Relaxed structures: Sc6AlGaN2

In Sc6AlGaN2, every Sc atom was replaced by Cr, Mn or Lu. Each began in the structure of Sc6AlGaN2, and the atoms and the lattice relaxed within its symmetry.

Sc6AlGaN2 (Fm-3m), relaxed in optB88-vdW (VASP):
{"group": "Fm-3m", "cell": {"a": 8.773}, "sites": [["Al", "4a", 0, 0, 0], ["Ga", "4b", 0, 0, 0.5], ["N", "8c", 0.25, 0.25, 0.25], ["Sc", "24d", 0, 0.25, 0.25]]}

Sc6AlGaN2 (Fm-3m), relaxed in rMS-RPBEl (VASP):
{"group": "Fm-3m", "cell": {"a": 8.853}, "sites": [["Al", "4a", 0, 0, 0], ["Ga", "4b", 0, 0, 0.5], ["N", "8c", 0.25, 0.25, 0.25], ["Sc", "24d", 0, 0.25, 0.25]]}

Cr6AlGaN2 (Fm-3m), relaxed in PBEsol (our DFT code):
{"group": "Fm-3m", "cell": {"a": 7.557}, "sites": [["Al", "4a", 0, 0, 0], ["Cr", "24d", 0, 0.25, 0.25], ["Ga", "4b", 0, 0, 0.5], ["N", "8c", 0.25, 0.25, 0.25]]}

Cr6AlGaN2 (Fm-3m), relaxed in optB88-vdW (VASP):
{"group": "Fm-3m", "cell": {"a": 7.636}, "sites": [["Al", "4a", 0, 0, 0], ["Cr", "24d", 0, 0.25, 0.25], ["Ga", "4b", 0, 0, 0.5], ["N", "8c", 0.25, 0.25, 0.25]]}

Cr6AlGaN2 (Fm-3m), relaxed in rMS-RPBEl (VASP):
{"group": "Fm-3m", "cell": {"a": 7.624}, "sites": [["Al", "4a", 0, 0, 0], ["Cr", "24d", 0, 0.25, 0.25], ["Ga", "4b", 0, 0, 0.5], ["N", "8c", 0.25, 0.25, 0.25]]}

Cr6AlGaN2 (Fm-3m), relaxed in HSE06 (our DFT code):
{"group": "Fm-3m", "cell": {"a": 7.545}, "sites": [["Al", "4a", 0, 0, 0], ["Cr", "24d", 0, 0.25, 0.25], ["Ga", "4b", 0, 0, 0.5], ["N", "8c", 0.25, 0.25, 0.25]]}

Mn6AlGaN2 (Fm-3m), spin-polarized, relaxed in PBEsol (our DFT code):
{"group": "Fm-3m", "cell": {"a": 7.445}, "sites": [["Al", "4a", 0, 0, 0], ["Ga", "4b", 0, 0, 0.5], ["Mn", "24d", 0, 0.25, 0.25], ["N", "8c", 0.25, 0.25, 0.25]]}

Mn6AlGaN2 (Fm-3m), spin-polarized, relaxed in optB88-vdW (VASP):
{"group": "Fm-3m", "cell": {"a": 7.53}, "sites": [["Al", "4a", 0, 0, 0], ["Ga", "4b", 0, 0, 0.5], ["Mn", "24d", 0, 0.25, 0.25], ["N", "8c", 0.25, 0.25, 0.25]]}

Mn6AlGaN2 (Fm-3m), spin-polarized, relaxed in rMS-RPBEl (VASP):
{"group": "Fm-3m", "cell": {"a": 7.858}, "sites": [["Al", "4a", 0, 0, 0], ["Ga", "4b", 0, 0, 0.5], ["Mn", "24d", 0, 0.25, 0.25], ["N", "8c", 0.25, 0.25, 0.25]]}

Mn6AlGaN2 (Fm-3m), spin-polarized, relaxed in HSE06 (our DFT code) (doubtful):
{"group": "Fm-3m", "cell": {"a": 8.26}, "sites": [["Al", "4a", 0, 0, 0], ["Ga", "4b", 0, 0, 0.5], ["Mn", "24d", 0, 0.25, 0.25], ["N", "8c", 0.25, 0.25, 0.25]]}

Lu6AlGaN2 (Fm-3m), relaxed in PBEsol (our DFT code):
{"group": "Fm-3m", "cell": {"a": 9.123}, "sites": [["Al", "4a", 0, 0, 0], ["Ga", "4b", 0, 0, 0.5], ["Lu", "24d", 0, 0.25, 0.25], ["N", "8c", 0.25, 0.25, 0.25]]}

Lu6AlGaN2 (Fm-3m), relaxed in optB88-vdW (VASP):
{"group": "Fm-3m", "cell": {"a": 9.21}, "sites": [["Al", "4a", 0, 0, 0], ["Ga", "4b", 0, 0, 0.5], ["Lu", "24d", 0, 0.25, 0.25], ["N", "8c", 0.25, 0.25, 0.25]]}

Lu6AlGaN2 (Fm-3m), relaxed in HSE06 (our DFT code):
{"group": "Fm-3m", "cell": {"a": 9.245}, "sites": [["Al", "4a", 0, 0, 0], ["Ga", "4b", 0, 0, 0.5], ["Lu", "24d", 0, 0.25, 0.25], ["N", "8c", 0.25, 0.25, 0.25]]}

Lu6AlGaN2 (Fm-3m), held on the lattice of Sc6AlGaN2, relaxed in r2SCAN (our DFT code):
{"group": "Fm-3m", "cell": {"a": 8.773}, "sites": [["Al", "4a", 0, 0, 0], ["Ga", "4b", 0, 0, 0.5], ["Lu", "24d", 0, 0.25, 0.25], ["N", "8c", 0.25, 0.25, 0.25]]}

Lu6AlGaN2 (Fm-3m), held on the lattice of Sc6AlGaN2, relaxed in PBEsol (our DFT code):
{"group": "Fm-3m", "cell": {"a": 8.707}, "sites": [["Al", "4a", 0, 0, 0], ["Ga", "4b", 0, 0, 0.5], ["Lu", "24d", 0, 0.25, 0.25], ["N", "8c", 0.25, 0.25, 0.25]]}

Lu6AlGaN2 (Fm-3m), held on the lattice of Sc6AlGaN2, relaxed in optB88-vdW (VASP):
{"group": "Fm-3m", "cell": {"a": 8.773}, "sites": [["Al", "4a", 0, 0, 0], ["Ga", "4b", 0, 0, 0.5], ["Lu", "24d", 0, 0.25, 0.25], ["N", "8c", 0.25, 0.25, 0.25]]}

Lu6AlGaN2 (Fm-3m), held on the lattice of Sc6AlGaN2, relaxed in rMS-RPBEl (VASP):
{"group": "Fm-3m", "cell": {"a": 8.854}, "sites": [["Al", "4a", 0, 0, 0], ["Ga", "4b", 0, 0, 0.5], ["Lu", "24d", 0, 0.25, 0.25], ["N", "8c", 0.25, 0.25, 0.25]]}

Lu6AlGaN2 (Fm-3m), held on the lattice of Sc6AlGaN2, relaxed in HSE06 (our DFT code):
{"group": "Fm-3m", "cell": {"a": 8.764}, "sites": [["Al", "4a", 0, 0, 0], ["Ga", "4b", 0, 0, 0.5], ["Lu", "24d", 0, 0.25, 0.25], ["N", "8c", 0.25, 0.25, 0.25]]}
